Relaxed structures: I41md NbP(101) on I41/amd ZrSiO4(100)

4 cells of NbP(101) on 2 of ZrSiO4(100), with [010] along [010]; the film is strained by +0.9% and −0.9% in the plane and +0.2% along its normal. The learned potential PET-MAD placed the film on the substrate, for up to three pairs of terminations. DFT then relaxed up to 6 Å on each side of the interface, with the rest of the substrate held and the rest of the film rigid, and the same atoms of each slab alone.

The strained slab of I41md NbP(101) alone (32 Nb and 32 P atoms), relaxed in r2SCAN+rVV10:
64
Lattice="0 6.6055 0 -11.9793 0 0 0 0 25.6" pbc="T T F"
P -0.475 1.636 6.845
P -6.465 3.288 6.845
P -0.475 4.939 6.845
P -6.465 6.59 6.845
Nb -4.687 1.636 7.351
Nb -10.677 3.288 7.351
Nb -4.687 4.939 7.351
Nb -10.677 6.59 7.351
Nb -7.857 1.636 8.095
Nb -1.867 3.288 8.095
Nb -7.857 4.939 8.095
Nb -1.867 6.59 8.095
P -10.169 1.636 9.126
P -4.179 3.288 9.126
P -10.169 4.939 9.126
P -4.179 6.59 9.126
P -1.44 1.636 9.962
P -7.43 3.287 9.962
P -1.44 4.939 9.962
P -7.43 6.59 9.962
Nb -5.574 1.636 10.468
Nb -11.564 3.288 10.468
Nb -5.574 4.939 10.468
Nb -11.564 6.59 10.468
Nb -8.823 1.636 11.276
Nb -2.833 3.287 11.276
Nb -8.823 4.939 11.276
Nb -2.833 6.59 11.276
P -11.126 1.636 12.351
P -5.136 3.288 12.351
P -11.126 4.939 12.351
P -5.136 6.591 12.351
P -2.381 1.635 13.157
P -8.371 3.286 13.157
P -2.381 4.938 13.157
P -8.371 6.589 13.157
Nb -6.532 1.637 13.672
Nb -0.542 3.288 13.672
Nb -6.532 4.94 13.672
Nb -0.542 6.591 13.672
Nb -9.755 1.635 14.487
Nb -3.765 3.287 14.487
Nb -9.755 4.938 14.487
Nb -3.765 6.589 14.487
P -0.103 1.637 15.518
P -6.092 3.288 15.518
P -0.103 4.94 15.518
P -6.092 6.591 15.518
P -3.323 1.635 16.406
P -9.312 3.286 16.406
P -3.323 4.938 16.406
P -9.312 6.589 16.406
Nb -7.431 1.638 16.902
Nb -1.442 3.289 16.902
Nb -7.431 4.941 16.902
Nb -1.442 6.592 16.902
Nb -10.796 1.634 17.547
Nb -4.806 3.285 17.547
Nb -10.796 4.936 17.547
Nb -4.806 6.588 17.547
P -0.89 1.638 18.762
P -6.879 3.29 18.762
P -0.89 4.941 18.762
P -6.879 6.592 18.762

The interface (32 Nb, 96 O, 32 P, 24 Si and 24 Zr atoms), relaxed in r2SCAN+rVV10:
208
Lattice="0 6.6055 0 -11.9793 0 0 0 0 44.8" pbc="T T F"
O -7.23 3.301 6.534
O -1.24 3.301 6.534
O -6.248 6.604 6.532
O -0.259 6.604 6.532
O -8.592 1.187 7.578
O -2.603 1.187 7.578
O -10.872 2.111 7.576
O -4.883 2.111 7.576
Si -6.021 3.301 7.591
Si -0.032 3.301 7.591
O -10.873 4.492 7.575
O -4.884 4.492 7.575
O -8.594 5.413 7.575
O -2.605 5.413 7.575
Si -7.455 6.603 7.592
Si -1.465 6.603 7.592
Zr -8.914 3.301 7.753
Zr -2.924 3.301 7.753
Zr -10.554 6.603 7.752
Zr -4.564 6.603 7.752
O -6.999 3.302 8.94
O -1.009 3.302 8.94
O -6.476 6.604 8.939
O -0.487 6.604 8.939
O -9.387 3.302 9.79
O -3.398 3.302 9.79
O -10.081 6.604 9.79
O -4.091 6.604 9.79
Zr -6.009 0 11.003
Zr -0.019 0 11.003
O -7.924 1.22 11.01
O -1.935 1.22 11.01
O -11.543 2.082 11.01
O -5.554 2.082 11.01
Si -10.474 3.302 11.007
Zr -7.467 3.303 11.003
Si -4.484 3.302 11.007
Zr -1.478 3.303 11.003
O -11.543 4.522 11.011
O -5.553 4.522 11.011
O -7.923 5.385 11.011
O -1.933 5.385 11.011
Si -8.993 6.604 11.006
Si -3.003 6.604 11.006
O -10.058 0 12.225
O -4.068 0 12.225
O -9.409 3.303 12.225
O -3.419 3.303 12.225
O -6.414 0 13.091
O -0.424 0 13.091
O -7.063 3.303 13.091
O -1.073 3.303 13.091
Zr -10.482 0 14.309
Si -7.487 0 14.309
Zr -4.492 0 14.309
Si -1.497 0 14.309
O -8.56 1.218 14.309
O -2.571 1.218 14.309
O -10.906 2.085 14.309
O -4.917 2.085 14.309
Zr -8.985 3.303 14.309
Si -5.99 3.303 14.309
Zr -2.995 3.303 14.309
Si 0 3.303 14.309
O -10.906 4.521 14.309
O -4.917 4.521 14.309
O -8.56 5.387 14.309
O -2.571 5.387 14.309
O -6.414 0 15.527
O -0.424 0 15.527
O -7.063 3.303 15.527
O -1.073 3.303 15.527
O -10.058 0 16.394
O -4.068 0 16.394
O -9.409 3.303 16.394
O -3.419 3.303 16.394
Si -8.985 0 17.612
Zr -5.99 0 17.612
Si -2.995 0 17.612
Zr 0 0 17.612
O -7.911 1.218 17.612
O -1.922 1.218 17.612
O -11.555 2.085 17.612
O -5.565 2.085 17.612
Si -10.482 3.303 17.612
Zr -7.487 3.303 17.612
Si -4.492 3.303 17.612
Zr -1.497 3.303 17.612
O -11.555 4.521 17.612
O -5.565 4.521 17.612
O -7.911 5.387 17.612
O -1.922 5.387 17.612
O -10.058 0 18.83
O -4.068 0 18.83
O -9.409 3.303 18.83
O -3.419 3.303 18.83
O -6.414 0 19.697
O -0.424 0 19.697
O -7.063 3.303 19.697
O -1.073 3.303 19.697
O -8.551 1.212 20.904
O -2.574 1.207 20.936
O -10.906 2.072 20.898
O -4.904 2.087 20.94
Si -11.962 3.293 20.895
Zr -8.981 3.297 20.92
Si -5.995 3.297 20.919
Zr -2.998 3.292 20.927
O -10.906 4.514 20.892
O -4.9 4.502 20.94
O -8.548 5.38 20.896
O -2.575 5.378 20.936
Zr -10.485 6.596 20.887
Si -7.481 6.6 20.918
Zr -4.489 6.598 20.948
Si -1.495 6.595 20.926
O -7.094 3.296 22.106
O -1.05 3.287 22.121
O -6.368 6.593 22.11
O -0.447 6.583 22.153
O -10.074 6.554 22.899
O -9.415 3.294 22.991
O -3.334 3.248 23.125
O -4.064 6.59 23.125
O -7.924 1.184 23.993
O -5.549 4.499 24.029
O -7.913 5.374 24.043
O -5.584 2.052 24.06
Si -8.996 6.581 24.11
O -11.506 2.049 24.199
Zr -1.403 3.246 24.172
Zr -7.499 3.272 24.185
Si -4.542 3.263 24.202
Zr -11.876 6.556 24.224
Zr -6.059 6.571 24.233
O -1.928 1.185 24.333
Si -10.399 3.255 24.29
O -11.508 4.462 24.253
O -1.938 5.302 24.306
Si -2.974 6.549 24.323
O -10.049 6.59 25.315
O -9.229 3.226 25.42
O -4.09 6.519 25.598
O -3.749 3.227 25.655
P -6.701 1.377 26.637
P -6.694 4.849 26.649
P -0.764 3.156 26.797
P -0.698 6.463 26.824
P -3.98 3.153 27.357
P -4.002 6.461 27.357
P -9.996 1.461 27.749
P -9.996 4.809 27.72
Nb -8.12 3.124 27.824
Nb -2.145 1.495 28.031
Nb -2.145 4.812 28.025
Nb -8.134 6.422 28.003
Nb -5.385 1.492 28.703
Nb -5.383 4.785 28.705
Nb -11.355 3.14 28.833
Nb -11.358 6.433 28.893
P -7.663 1.5 29.843
P -7.665 4.756 29.842
P -1.71 3.144 29.897
P -1.716 6.444 29.907
P -4.941 3.139 30.637
P -4.946 6.44 30.637
P -10.908 1.489 30.752
P -10.902 4.778 30.753
Nb -3.107 1.488 31.196
Nb -9.055 3.132 31.202
Nb -3.107 4.791 31.198
Nb -9.047 6.436 31.196
Nb -6.325 1.485 32.013
Nb -0.335 3.136 32.013
Nb -6.325 4.788 32.013
Nb -0.335 6.439 32.013
P -8.634 1.483 33.08
P -2.644 3.135 33.08
P -8.634 4.786 33.08
P -2.644 6.437 33.08
P -11.929 1.483 33.896
P -5.939 3.135 33.896
P -11.929 4.786 33.896
P -5.939 6.437 33.896
Nb -4.076 1.484 34.362
Nb -10.066 3.136 34.362
Nb -4.076 4.787 34.362
Nb -10.066 6.439 34.362
Nb -7.287 1.483 35.267
Nb -1.297 3.135 35.267
Nb -7.287 4.786 35.267
Nb -1.297 6.437 35.267
P -9.644 1.484 36.17
P -3.654 3.136 36.17
P -9.644 4.787 36.17
P -3.654 6.439 36.17
P -0.844 1.483 37.272
P -6.834 3.134 37.272
P -0.844 4.785 37.272
P -6.834 6.437 37.272
Nb -4.903 1.484 37.528
Nb -10.893 3.136 37.528
Nb -4.903 4.787 37.528
Nb -10.893 6.439 37.528
Nb -8.461 1.484 38.22
Nb -2.472 3.135 38.22
Nb -8.461 4.787 38.22
Nb -2.472 6.438 38.22

The strained slab of I41md NbP(101) alone (32 Nb and 32 P atoms), relaxed in r2SCAN+rVV10:
64
Lattice="0 6.6055 0 -11.9793 0 0 0 0 25.6" pbc="T T F"
P -6.552 1.384 7.068
P -0.562 3.035 7.069
P -6.552 4.687 7.069
P -0.562 6.338 7.069
P -9.846 1.384 7.841
P -3.857 3.035 7.841
P -9.846 4.686 7.841
P -3.857 6.338 7.841
Nb -1.999 1.384 8.3
Nb -7.989 3.035 8.3
Nb -1.999 4.686 8.3
Nb -7.989 6.338 8.3
Nb -5.234 1.383 9.092
Nb -11.224 3.035 9.092
Nb -5.234 4.686 9.092
Nb -11.224 6.338 9.092
P -7.555 1.383 10.201
P -1.565 3.035 10.201
P -7.555 4.686 10.201
P -1.565 6.338 10.201
P -10.803 1.383 11.036
P -4.813 3.035 11.036
P -10.803 4.686 11.036
P -4.813 6.338 11.036
Nb -2.958 1.383 11.542
Nb -8.947 3.035 11.542
Nb -2.958 4.686 11.542
Nb -8.947 6.337 11.542
Nb -6.198 1.384 12.356
Nb -0.208 3.035 12.356
Nb -6.198 4.687 12.356
Nb -0.208 6.338 12.356
P -8.507 1.382 13.422
P -2.517 3.034 13.422
P -8.507 4.685 13.422
P -2.517 6.336 13.422
P -11.802 1.382 14.239
P -5.812 3.033 14.239
P -11.802 4.685 14.239
P -5.812 6.336 14.239
Nb -3.95 1.383 14.704
Nb -9.939 3.035 14.704
Nb -3.95 4.686 14.704
Nb -9.939 6.337 14.704
Nb -7.16 1.382 15.61
Nb -1.17 3.033 15.61
Nb -7.16 4.685 15.61
Nb -1.17 6.336 15.61
P -9.517 1.383 16.512
P -3.527 3.035 16.512
P -9.517 4.686 16.512
P -3.527 6.337 16.512
P -0.717 1.381 17.614
P -6.707 3.033 17.614
P -0.717 4.684 17.614
P -6.707 6.335 17.614
Nb -4.776 1.383 17.87
Nb -10.766 3.035 17.87
Nb -4.776 4.686 17.87
Nb -10.766 6.337 17.87
Nb -8.335 1.383 18.562
Nb -2.345 3.034 18.562
Nb -8.335 4.686 18.562
Nb -2.345 6.337 18.562
